Relaxed structures from a DFT study of interstitial B at the coincidence interface of B20 CoSi(001) with O-terminated α-quartz SiO2(0001)

They can include metastable forms and reference structures, such as a clean host or a free molecule. Learned potentials proposed many of the starting structures, and made any amorphous part.

A periodic cell (BCo81O84Si116), relaxed in r2SCAN with the first 53 atoms held:
282
Lattice="8.7644 0 0 -4.3822 17.5288 0 0.4487 0.4788 22.386" pbc="T T T"
Si 4.961 2.106 0.055
Si 5.24 7.024 0.192
Co 1.742 8.999 0.379
Si 0.798 11.449 0.407
Si 0.875 2.585 0.453
Si -3.545 15.672 0.505
Si 0.904 15.664 0.513
Co 1.72 0.313 0.612
Co 6.08 4.742 0.554
Co 1.71 4.808 0.555
Si 0.775 6.864 0.585
Co 6.117 9.206 0.722
Co 1.696 13.531 0.729
Co 6.09 0.322 0.773
Co -2.66 13.545 0.801
Si -0.496 4.602 1.247
Si 8.269 0.207 1.279
Si -0.508 8.976 1.32
Si 3.877 13.313 1.329
Si 3.868 0.141 1.441
Co 3.057 2.437 1.383
Si 3.843 4.599 1.356
Co -1.408 6.84 1.446
Co 3.075 6.915 1.446
Si 3.875 9.056 1.356
Co -1.292 11.284 1.366
Si -0.504 13.457 1.439
Co 7.423 2.461 1.516
Co 2.893 11.208 1.535
Co -1.381 15.606 1.588
Co 3.031 15.618 1.562
Si 5.923 9.866 20.24
Si 1.779 1.91 20.289
Si 1.935 6.838 20.293
Si 1.665 12.05 20.29
Si -2.712 14.77 20.303
Si 1.408 17.558 20.334
Si 5.902 5.007 20.362
O 5.599 11.293 20.96
O 2.257 5.487 21.055
O 2.32 0.68 21.152
O 5.605 1.396 21.216
O 0.958 2.953 21.24
O -2.026 13.551 21.185
O 5.63 6.295 21.336
O 5.339 15.816 21.296
O 1.158 16.252 21.252
O 1.503 8 21.426
O 6.083 8.739 21.401
O 1.635 10.843 21.438
O 1.351 13.187 21.415
O 6.093 3.86 21.544
Si -2.283 12.115 22.076
Si 6.031 3.792 2.646
Co 0.832 1.565 2.687
Co 5.19 1.588 2.739
Si 1.7 3.799 2.683
Co 0.833 5.948 2.705
Co 5.179 5.958 2.677
Si 1.685 8.205 2.688
Si 6.038 8.179 2.725
Co 0.753 10.291 2.696
Co 5.195 10.344 2.79
Si -2.734 12.517 2.781
Si 1.66 12.569 2.795
Co 0.804 14.726 2.845
Co 5.152 14.711 2.787
Si -2.723 16.943 2.787
Si 1.688 16.943 2.818
Si -1.333 5.955 3.518
Si 3.057 5.983 3.533
Si -1.358 10.362 3.545
Si 3.047 1.586 3.557
Si 7.436 1.587 3.575
Co -0.414 3.724 3.59
Co 3.93 3.715 3.594
Co -0.449 8.105 3.613
Co 3.933 8.129 3.628
Si 3.041 10.362 3.586
Si 3.04 14.736 3.639
Co -0.462 12.487 3.677
Co 3.912 12.485 3.69
Si -1.351 14.738 3.651
Co -0.45 16.877 3.705
Co 3.942 16.887 3.682
Co 6.116 4.637 4.838
Co 1.735 0.274 4.943
Si 0.858 2.393 4.943
Si 5.247 2.397 4.944
Co 1.732 4.639 4.856
Si 0.871 6.788 4.917
Si 5.25 6.783 4.899
Co 1.726 9.039 4.882
Co 6.098 9.029 4.894
Co 6.122 0.266 4.963
Si 0.851 11.17 4.968
Si 5.24 11.177 4.996
Co -2.661 13.412 4.954
Co 1.73 13.404 4.974
Si -3.536 15.562 5.021
Si 0.863 15.567 5.042
Si -0.504 4.6 5.713
Si 3.867 4.611 5.692
Si -0.535 8.985 5.74
Si 3.863 0.223 5.847
Si 8.244 0.209 5.834
Co 3.007 2.439 5.812
Co 7.387 2.447 5.821
Co -1.381 6.826 5.751
Co 3.004 6.846 5.775
Si 3.865 8.984 5.766
Co -1.387 11.222 5.849
Si -0.514 13.369 5.822
Si 3.864 13.358 5.831
Co 2.967 11.227 5.858
Co -1.391 15.637 5.878
Co 2.994 15.621 5.888
Co 5.192 5.932 7.021
Co 0.776 1.535 7.113
Co 5.214 1.553 7.123
Si 1.648 3.748 7.075
Si 6.099 3.822 7.072
Co 0.822 5.918 7.054
Si 1.694 8.131 7.132
Si 6.06 8.148 7.097
Co 0.808 10.243 7.068
Co 5.159 10.286 7.119
Co 0.82 14.69 7.144
Si -2.727 12.541 7.213
Co 5.154 14.711 7.162
Si -2.723 16.919 7.236
Si 1.687 16.962 7.314
Si 1.644 12.486 7.353
Co 3.866 3.837 7.874
Si -1.296 6 7.907
Si 3.043 5.977 7.913
Co -0.447 8.086 7.929
Si 2.991 10.285 7.937
Si -1.353 14.675 7.907
Si 7.422 1.546 8.039
Si 3.084 1.609 8.008
Co -0.439 3.756 7.952
Co 3.912 8.07 8.036
Si -1.251 10.41 8.037
Co 3.896 12.477 8.029
Co -0.539 12.561 8.034
Si 2.951 14.648 7.954
Co 3.897 16.9 8.146
Co -0.446 16.869 8.161
Co 1.716 0.388 9.25
Si 5.239 2.785 9.199
Co 1.732 4.621 9.219
Co 6.153 4.756 9.174
Co 6.14 9.038 9.174
Si 5.262 6.752 9.344
Si 0.842 6.785 9.415
Co 1.773 8.896 9.391
Co 0.688 11.081 9.444
Co -2.725 13.382 9.354
Co 1.716 15.941 9.418
Si 0.826 2.445 9.488
Si 5.241 11.106 9.454
Co 1.847 13.301 9.619
B 3.848 4.723 9.683
Si -2.739 15.701 9.739
Co 5.413 0.709 9.752
Co 3.934 14.964 9.846
Co -0.526 14.959 9.948
Co 7.277 2.576 10.028
Si -0.496 9.09 9.988
Co 2.928 11.061 9.985
Co 3.2 2.61 10.054
Co -1.314 6.964 10.12
Si 4.019 9.005 10.149
Si -0.506 4.704 10.157
Co 3.024 6.6 10.151
Si 3.21 17.529 10.25
Si -0.766 12.64 10.373
Si -0.917 17.393 10.531
Si 4.063 12.896 10.595
Si 1.986 5.027 11.345
Si 1.693 14.732 11.295
Si 1.595 9.987 11.419
Si 5.711 1.941 11.539
O 4.057 8.045 11.575
O 3.85 17.614 11.792
O 0.284 4.92 11.853
O -1.141 12.221 11.942
O 4.3 2.662 12.037
O 7.181 6.75 11.984
O 0.189 14.991 12.016
O 0.14 9.974 12.226
O 4.278 12.72 12.225
O -1.181 17.155 12.172
O 2.614 4.499 12.74
O 2.575 14.701 12.68
O 2.495 9.687 12.773
O 6.575 1.795 12.921
Si -0.61 5.939 12.914
Si 3.641 8.592 13.072
Si -0.534 11.209 13.051
Si -0.44 16.052 13.106
Si 7.951 0.929 13.153
Si 3.709 3.471 13.33
Si 3.685 13.724 13.342
O 0.417 1.895 13.581
O 0.526 6.821 13.646
O 4.886 9.294 13.782
O 0.565 12.04 13.892
O 4.864 14.644 13.908
O 0.699 16.819 13.938
O 7.442 4.961 13.985
O 3.062 7.406 14.002
O -1.582 10.502 14.031
O 4.863 4.289 14.064
O -1.375 15.224 14.117
O 2.96 2.408 14.269
O 3.231 17.467 14.383
O 3.024 12.843 14.516
Si 1.478 2.038 14.812
Si 1.667 7.051 14.76
Si 6.048 9.682 14.82
Si 6.196 4.57 14.934
Si -2.651 14.637 14.915
Si 1.644 12.236 15.079
Si 1.822 17.066 15.074
O 1.546 0.606 15.525
O 6.589 8.326 15.527
O -2.389 13.143 15.485
O 1.868 5.709 15.618
O 6.561 3.229 15.744
O 1.226 8.272 15.72
O 1.981 10.811 15.742
O 1.061 3.197 15.857
O 5.879 5.796 15.934
O 2.091 15.69 15.859
O 5.696 0.73 16.044
O 5.502 10.674 15.972
O 1.05 13.268 16.18
O -3.015 15.567 16.17
Si 6.133 7.227 16.633
Si 1.489 9.57 16.638
Si 5.875 12.103 16.627
Si 1.435 4.551 16.662
Si -3.02 17.076 16.721
Si 6.021 2.129 16.802
Si 1.473 14.649 16.923
O 4.746 7.693 17.322
O 4.52 12.61 17.34
O 0.11 9.983 17.37
O 4.693 2.697 17.515
O 0.103 4.974 17.471
O 4.337 17.277 17.49
O 0.158 15.311 17.566
O 2.691 4.379 17.656
O 7.295 7.077 17.749
O 2.639 9.264 17.718
O -1.687 11.92 17.704
O -1.723 17.243 17.661
O 7.189 1.892 17.885
O 2.609 14.336 18.03
Si 3.831 8.446 18.419
Si -0.628 10.941 18.436
Si 3.784 3.57 18.529
Si -0.534 6.009 18.537
Si -0.669 16.354 18.492
Si 8.162 0.809 18.589
Si 3.782 13.36 18.56
O 0.704 1.548 19.133
O 0.348 17.434 19.127
O 4.739 9.513 19.227
O 0.468 11.836 19.23
O 4.747 4.622 19.326
O 0.654 6.79 19.284
O 4.909 14.192 19.337
O 3.209 7.388 19.452
O -1.425 9.993 19.477
O 3.062 12.259 19.523
O -1.489 15.431 19.519
O 3.051 2.624 19.578
O 7.296 5.199 19.586
O 2.913 17.575 19.723

A periodic cell (BCo81O84Si116), relaxed in r2SCAN with the first 53 atoms held:
282
Lattice="8.7644 0 0 -4.3822 17.5288 0 0.4487 0.4788 22.386" pbc="T T T"
Si 4.961 2.106 0.055
Si 5.24 7.024 0.192
Co 1.742 8.999 0.379
Si 0.798 11.449 0.407
Si 0.875 2.585 0.453
Si -3.545 15.672 0.505
Si 0.904 15.664 0.513
Co 1.72 0.313 0.612
Co 6.08 4.742 0.554
Co 1.71 4.808 0.555
Si 0.775 6.864 0.585
Co 6.117 9.206 0.722
Co 1.696 13.531 0.729
Co 6.09 0.322 0.773
Co -2.66 13.545 0.801
Si -0.496 4.602 1.247
Si 8.269 0.207 1.279
Si -0.508 8.976 1.32
Si 3.877 13.313 1.329
Si 3.868 0.141 1.441
Co 3.057 2.437 1.383
Si 3.843 4.599 1.356
Co -1.408 6.84 1.446
Co 3.075 6.915 1.446
Si 3.875 9.056 1.356
Co -1.292 11.284 1.366
Si -0.504 13.457 1.439
Co 7.423 2.461 1.516
Co 2.893 11.208 1.535
Co -1.381 15.606 1.588
Co 3.031 15.618 1.562
Si 5.923 9.866 20.24
Si 1.779 1.91 20.289
Si 1.935 6.838 20.293
Si 1.665 12.05 20.29
Si -2.712 14.77 20.303
Si 1.408 17.558 20.334
Si 5.902 5.007 20.362
O 5.599 11.293 20.96
O 2.257 5.487 21.055
O 2.32 0.68 21.152
O 5.605 1.396 21.216
O 0.958 2.953 21.24
O -2.026 13.551 21.185
O 5.63 6.295 21.336
O 5.339 15.816 21.296
O 1.158 16.252 21.252
O 1.503 8 21.426
O 6.083 8.739 21.401
O 1.635 10.843 21.438
O 1.351 13.187 21.415
O 6.093 3.86 21.544
Si -2.283 12.115 22.076
Co 0.834 1.568 2.685
Co 5.188 1.592 2.736
Si 1.703 3.8 2.689
Si 6.032 3.794 2.653
Co 0.832 5.945 2.711
Co 5.178 5.953 2.688
Si 1.685 8.199 2.696
Si 6.038 8.171 2.731
Co 0.753 10.284 2.695
Co 5.201 10.336 2.789
Si -2.729 12.511 2.775
Si 1.657 12.562 2.784
Co -3.604 14.71 2.783
Co 0.804 14.728 2.837
Si -2.721 16.947 2.782
Si 1.686 16.944 2.811
Si -1.338 5.955 3.529
Si 3.057 5.979 3.544
Si -1.357 10.352 3.549
Si 3.048 1.589 3.559
Si 7.439 1.591 3.568
Co -0.411 3.728 3.595
Co 3.928 3.717 3.603
Co -0.45 8.1 3.624
Co 3.936 8.116 3.633
Si 3.043 10.349 3.583
Si -1.346 14.732 3.647
Si 3.048 14.736 3.625
Co -0.46 12.475 3.675
Co 3.923 12.481 3.67
Co -0.455 16.876 3.7
Co 3.946 16.889 3.673
Co 1.736 0.275 4.939
Co 6.127 0.266 4.943
Si 0.866 2.401 4.948
Si 5.249 2.401 4.939
Co 1.742 4.639 4.873
Co 6.117 4.629 4.857
Si 0.865 6.782 4.933
Si 5.241 6.766 4.922
Co 1.711 9.028 4.892
Co 6.102 9.019 4.904
Co -2.645 13.401 4.948
Co 1.72 13.41 4.94
Si 0.845 11.152 4.969
Si 5.251 11.169 4.988
Si -3.524 15.563 5.007
Si 0.862 15.574 5.024
Si -0.512 4.594 5.724
Si 3.872 4.584 5.733
Si 3.849 0.21 5.84
Si 8.243 0.213 5.82
Co 3.006 2.43 5.833
Co 7.389 2.455 5.803
Co -1.391 6.823 5.776
Co 2.993 6.839 5.807
Si -0.527 8.993 5.765
Si 3.862 8.972 5.761
Co 2.992 11.208 5.817
Si -0.515 13.35 5.828
Si 3.882 13.361 5.79
Co -1.381 11.221 5.875
Co -1.389 15.618 5.887
Co 3.002 15.622 5.867
Co 0.762 1.537 7.097
Co 5.196 1.519 7.066
Si 1.678 3.739 7.115
Co 0.809 5.903 7.068
Co 5.178 5.904 7.063
Si 6.028 8.137 7.11
Co 0.821 10.335 7.134
Co 5.167 10.283 7.117
Si 1.705 12.617 7.13
Co 0.807 14.695 7.126
Co 5.163 14.696 7.136
Si 6.073 3.723 7.158
Si 1.655 8.15 7.151
Si -2.71 12.527 7.221
Si -2.722 16.926 7.221
Si 1.671 16.958 7.279
Co 3.929 3.739 7.911
Co -0.434 3.758 7.946
Si 3.023 5.946 7.926
Si 7.437 5.958 7.913
Co -0.498 8.072 7.933
Si 3.01 10.275 7.905
Si -1.351 14.643 7.918
Si 2.981 14.704 7.946
Si 7.391 1.53 7.992
Co 3.856 8.08 8.046
Co 3.898 12.473 7.983
Si 3.154 1.598 8.066
Si -1.282 10.385 8.084
Co -0.433 12.504 8.137
Co 3.888 16.9 8.114
Co -0.46 16.864 8.162
B 1.34 11.5 8.841
Co 1.684 0.39 9.221
Co 6.14 4.689 9.196
Co 6.074 9.027 9.2
Co 1.691 4.644 9.254
Si 5.253 6.776 9.328
Co -2.88 13.423 9.337
Si 0.797 6.791 9.415
Co 1.66 8.964 9.4
Si 5.168 11.127 9.446
Co 1.616 15.976 9.396
Si 0.778 2.445 9.514
Co 1.884 13.377 9.484
Co 5.443 0.838 9.583
Si -2.769 15.733 9.723
Co 7.194 2.645 9.866
Si 4.01 4.664 9.916
Co 3.864 15.05 9.879
Si -0.569 8.887 10.027
Co 2.904 11.092 9.984
Co -0.643 14.826 9.964
Co 3.079 2.514 10.101
Co -1.387 6.878 10.14
Si 3.937 9.031 10.149
Co 0.039 11.022 10.098
Si -0.514 4.689 10.169
Co 2.949 6.68 10.214
Si 3.122 17.494 10.216
Si -0.872 17.602 10.463
Si -1.304 12.703 10.636
Si 3.964 12.936 10.612
Si 1.653 14.752 11.241
Si 5.661 2.102 11.382
Si 1.893 5.087 11.407
Si 1.748 10.075 11.501
O 3.974 8.059 11.583
O 3.777 17.675 11.735
O 0.214 4.911 11.896
O 4.225 2.692 11.998
O 7.077 6.699 12.016
O 0.141 14.977 11.964
O 0.271 10.618 12.075
O -1.115 17.21 12.074
O 4.246 12.821 12.238
O -1.526 12.439 12.278
O 2.503 14.747 12.649
O 6.495 1.865 12.791
O 2.543 4.51 12.782
Si -0.683 5.928 12.948
O 2.342 9.532 12.922
Si -0.497 16.057 13.034
Si 7.843 0.989 13.092
Si 3.591 8.515 13.117
Si -0.661 11.406 13.173
Si 3.64 3.455 13.325
Si 3.589 13.775 13.355
O 0.327 1.913 13.573
O 0.469 6.824 13.655
O 4.832 9.26 13.794
O -1.518 10.289 13.945
O 7.389 4.956 14.033
O 3.053 7.298 14.028
O 4.713 14.691 14.023
O -1.52 15.244 13.97
O 0.603 16.763 13.961
O 4.805 4.248 14.074
O 2.889 2.364 14.229
O 0.322 12.197 14.155
O 3.11 17.515 14.308
O 2.887 12.842 14.462
Si 1.409 2.004 14.79
Si 1.628 7.007 14.769
Si 6.05 9.61 14.791
Si -2.703 14.642 14.887
Si 6.135 4.527 14.951
Si 1.754 17.051 15.052
Si 1.571 12.265 15.174
O -2.411 13.133 15.422
O 1.482 0.559 15.479
O 6.55 8.246 15.505
O 1.791 5.658 15.617
O 6.524 3.172 15.723
O 1.232 8.244 15.728
O 1.938 10.799 15.718
O 2.088 15.682 15.835
O 1.036 3.14 15.877
O 5.562 10.662 15.915
O 5.809 5.73 15.979
O 5.632 0.69 16.056
O -2.937 15.54 16.196
O 1.115 13.255 16.361
Si 6.107 7.171 16.641
Si 1.481 9.555 16.633
Si 5.885 12.098 16.589
Si 1.411 4.498 16.673
Si -3.005 17.061 16.714
Si 6 2.084 16.802
Si 1.522 14.695 16.98
O 4.744 7.682 17.341
O 4.524 12.594 17.31
O 0.108 9.967 17.375
O 4.699 2.678 17.537
O 0.096 4.912 17.51
O 4.362 17.238 17.507
O 2.696 4.356 17.636
O 0.204 15.358 17.608
O -1.701 17.28 17.635
O 7.297 7.033 17.728
O 2.648 9.271 17.702
O -1.674 11.923 17.666
O 7.196 1.845 17.851
O 2.693 14.424 18.058
Si 3.828 8.451 18.423
Si -0.629 10.944 18.427
Si 3.786 3.566 18.53
Si -0.529 5.986 18.543
Si 3.803 13.357 18.545
Si -0.672 16.388 18.498
Si 8.171 0.784 18.585
O 0.702 1.543 19.134
O 0.329 17.473 19.145
O 4.734 9.519 19.23
O 0.458 11.832 19.238
O 4.749 4.626 19.32
O 0.659 6.783 19.274
O 4.947 14.146 19.333
O 3.204 7.396 19.454
O -1.437 9.999 19.461
O 3.045 12.265 19.491
O -1.509 15.458 19.506
O 3.048 2.633 19.586
O 7.302 5.196 19.604
O 2.911 17.563 19.718

A periodic cell (Co81O84Si116), relaxed in r2SCAN with the first 53 atoms held:
281
Lattice="8.7644 0 0 -4.3822 17.5288 0 0.4487 0.4788 22.386" pbc="T T T"
Si 4.961 2.106 0.055
Si 5.24 7.024 0.192
Co 1.742 8.999 0.379
Si 0.798 11.449 0.407
Si 0.875 2.585 0.453
Si -3.545 15.672 0.505
Si 0.904 15.664 0.513
Co 1.72 0.313 0.612
Co 6.08 4.742 0.554
Co 1.71 4.808 0.555
Si 0.775 6.864 0.585
Co 6.117 9.206 0.722
Co 1.696 13.531 0.729
Co 6.09 0.322 0.773
Co -2.66 13.545 0.801
Si -0.496 4.602 1.247
Si 8.269 0.207 1.279
Si -0.508 8.976 1.32
Si 3.877 13.313 1.329
Si 3.868 0.141 1.441
Co 3.057 2.437 1.383
Si 3.843 4.599 1.356
Co -1.408 6.84 1.446
Co 3.075 6.915 1.446
Si 3.875 9.056 1.356
Co -1.292 11.284 1.366
Si -0.504 13.457 1.439
Co 7.423 2.461 1.516
Co 2.893 11.208 1.535
Co -1.381 15.606 1.588
Co 3.031 15.618 1.562
Si 5.923 9.866 20.24
Si 1.779 1.91 20.289
Si 1.935 6.838 20.293
Si 1.665 12.05 20.29
Si -2.712 14.77 20.303
Si 1.408 17.558 20.334
Si 5.902 5.007 20.362
O 5.599 11.293 20.96
O 2.257 5.487 21.055
O 2.32 0.68 21.152
O 5.605 1.396 21.216
O 0.958 2.953 21.24
O -2.026 13.551 21.185
O 5.63 6.295 21.336
O 5.339 15.816 21.296
O 1.158 16.252 21.252
O 1.503 8 21.426
O 6.083 8.739 21.401
O 1.635 10.843 21.438
O 1.351 13.187 21.415
O 6.093 3.86 21.544
Si -2.283 12.115 22.076
Co 0.836 1.567 2.687
Co 5.191 1.591 2.737
Si 1.707 3.799 2.69
Si 6.036 3.793 2.654
Co 0.838 5.944 2.71
Co 5.183 5.954 2.685
Si 1.688 8.2 2.693
Si 6.039 8.174 2.729
Co 0.755 10.286 2.696
Co 5.197 10.339 2.792
Si -2.734 12.514 2.778
Si 1.661 12.566 2.794
Co 0.805 14.725 2.842
Co 5.153 14.711 2.784
Si -2.722 16.945 2.784
Si 1.688 16.942 2.814
Si -1.331 5.951 3.525
Si 3.065 5.977 3.541
Si -1.355 10.356 3.546
Si 3.052 1.59 3.559
Si 7.442 1.591 3.571
Co -0.406 3.726 3.597
Co 3.934 3.715 3.604
Co -0.444 8.097 3.619
Co 3.939 8.118 3.637
Si 3.044 10.355 3.586
Si -1.35 14.735 3.645
Si 3.041 14.733 3.635
Co -0.459 12.482 3.674
Co 3.913 12.48 3.688
Co -0.45 16.877 3.701
Co 3.944 16.887 3.677
Co 1.739 0.278 4.938
Co 6.133 0.266 4.947
Si 5.259 2.402 4.942
Co 1.757 4.635 4.874
Co 6.13 4.627 4.858
Si 0.881 6.778 4.926
Si 5.255 6.765 4.919
Co 1.733 9.031 4.888
Co 6.102 9.023 4.899
Co -2.658 13.411 4.946
Si 0.874 2.402 4.954
Si 0.856 11.164 4.965
Si 5.244 11.172 4.993
Co 1.732 13.402 4.972
Si -3.535 15.564 5.013
Si 0.867 15.566 5.033
Si -0.498 4.595 5.727
Si 3.89 4.58 5.736
Si -0.529 8.98 5.742
Si 3.859 0.218 5.84
Si 8.247 0.212 5.827
Co 3.017 2.431 5.836
Co 7.4 2.456 5.808
Co -1.376 6.818 5.766
Co 3.018 6.827 5.799
Si 3.869 8.975 5.771
Si -0.508 13.371 5.81
Si 3.866 13.356 5.825
Co -1.38 11.224 5.85
Co 2.969 11.223 5.855
Co -1.39 15.641 5.863
Co 2.996 15.617 5.88
Co 0.775 1.539 7.105
Co 5.206 1.522 7.072
Si 1.699 3.74 7.121
Co 0.839 5.903 7.063
Co 5.209 5.903 7.06
Si 1.7 8.125 7.137
Si 6.063 8.143 7.098
Co 0.815 10.24 7.067
Co 5.165 10.284 7.115
Co 0.824 14.69 7.139
Si 6.097 3.727 7.171
Si -2.726 12.539 7.198
Co 5.154 14.711 7.15
Si -2.718 16.93 7.225
Si 1.676 16.957 7.294
Si 1.649 12.486 7.355
Co 3.951 3.742 7.918
Si 3.058 5.946 7.928
Si -1.29 5.988 7.918
Co -0.444 8.087 7.933
Si 2.996 10.288 7.935
Si -1.367 14.676 7.868
Si 7.402 1.537 7.998
Co -0.41 3.772 7.952
Co 3.909 8.069 8.043
Si -1.24 10.422 8.035
Co 3.907 12.474 8.014
Co -0.538 12.59 8.034
Si 2.962 14.661 7.952
Si 3.161 1.599 8.071
Co 3.892 16.904 8.104
Co -0.451 16.859 8.188
Co 1.694 0.376 9.233
Co 6.187 4.716 9.2
Co 6.148 9.048 9.171
Co 1.725 4.65 9.257
Si 5.319 6.795 9.324
Co -2.743 13.372 9.338
Si 0.844 6.801 9.417
Co 1.774 8.912 9.388
Co 0.688 11.103 9.448
Si 5.245 11.117 9.447
Co 1.695 15.963 9.403
Si 0.8 2.449 9.512
Co 5.481 0.836 9.589
Co 1.909 13.335 9.594
Si -2.656 15.698 9.723
Co 3.974 15.019 9.828
Co 7.22 2.666 9.868
Si 4.055 4.673 9.921
Co -0.479 14.754 9.879
Si -0.491 9.116 9.985
Co 2.938 11.079 9.976
Co 3.093 2.521 10.104
Co -1.304 6.991 10.126
Si 4.026 9.032 10.144
Si -0.48 4.729 10.164
Co 3 6.681 10.217
Si 3.169 17.504 10.212
Si -0.838 12.559 10.382
Si -0.851 17.676 10.476
Si 4.067 12.933 10.573
Si 1.69 14.754 11.267
Si 5.691 2.113 11.383
Si 1.922 5.105 11.409
Si 1.589 10.01 11.407
O 4.046 8.069 11.573
O 3.815 17.679 11.733
O 0.231 4.951 11.885
O 4.26 2.72 11.998
O 7.146 6.796 11.983
O -1.201 12.159 11.955
O 0.175 14.999 11.957
O -1.112 17.204 12.061
O 0.134 9.944 12.219
O 4.29 12.765 12.203
O 2.546 14.711 12.664
O 6.525 1.87 12.789
O 2.546 4.509 12.787
O 2.497 9.732 12.762
Si -0.674 5.97 12.93
Si -0.465 16.071 13.025
Si 7.875 0.998 13.087
Si 3.615 8.611 13.069
Si -0.555 11.165 13.056
Si 3.653 3.463 13.327
Si 3.657 13.736 13.327
O 0.352 1.931 13.561
O 0.462 6.829 13.687
O 4.856 9.286 13.809
O 0.532 12.016 13.892
O 4.798 14.669 13.94
O 0.64 16.803 13.927
O 7.356 4.98 13.971
O 3.008 7.417 13.97
O -1.582 10.441 14.04
O -1.452 15.246 13.991
O 4.793 4.267 14.099
O 2.912 2.354 14.217
O 3.146 17.527 14.308
O 2.997 12.822 14.472
Si 1.424 2.04 14.784
Si 1.635 7.065 14.766
Si 6.033 9.658 14.837
Si 6.141 4.558 14.943
Si -2.665 14.648 14.876
Si 1.776 17.079 15.038
Si 1.623 12.236 15.065
O -2.392 13.149 15.443
O 1.473 0.616 15.516
O 6.564 8.296 15.533
O 1.862 5.734 15.633
O 6.546 3.213 15.728
O 1.216 8.293 15.723
O 1.058 3.219 15.825
O 1.974 10.829 15.754
O 2.091 15.714 15.83
O 5.648 0.728 16.026
O 5.837 5.769 15.964
O 5.514 10.674 15.979
O 1.043 13.293 16.149
O -2.961 15.572 16.152
Si 6.112 7.205 16.647
Si 1.483 9.585 16.645
Si 5.884 12.119 16.607
Si 1.436 4.555 16.656
Si -3.012 17.076 16.713
Si 6.014 2.112 16.791
Si 1.479 14.668 16.897
O 4.733 7.693 17.333
O 4.532 12.627 17.323
O 0.101 9.993 17.372
O 4.708 2.693 17.53
O 0.106 4.963 17.477
O 4.357 17.235 17.515
O 2.697 4.367 17.641
O 0.168 15.325 17.556
O -1.704 17.266 17.635
O 2.631 9.272 17.726
O -1.677 11.946 17.686
O 7.203 1.854 17.845
O 7.285 7.059 17.752
O 2.618 14.344 17.998
Si 3.823 8.453 18.426
Si -0.634 10.958 18.432
Si 3.786 3.57 18.529
Si -0.533 6 18.54
Si 3.783 13.367 18.545
Si -0.669 16.363 18.479
Si 8.17 0.789 18.585
O 0.703 1.546 19.132
O 0.345 17.437 19.129
O 4.733 9.517 19.234
O 0.46 11.843 19.236
O 4.744 4.627 19.326
O 0.653 6.787 19.284
O 4.903 14.189 19.343
O 3.206 7.391 19.456
O -1.435 10.004 19.465
O 3.052 12.267 19.505
O -1.504 15.439 19.498
O 3.049 2.628 19.579
O 7.299 5.19 19.591
O 2.912 17.575 19.724
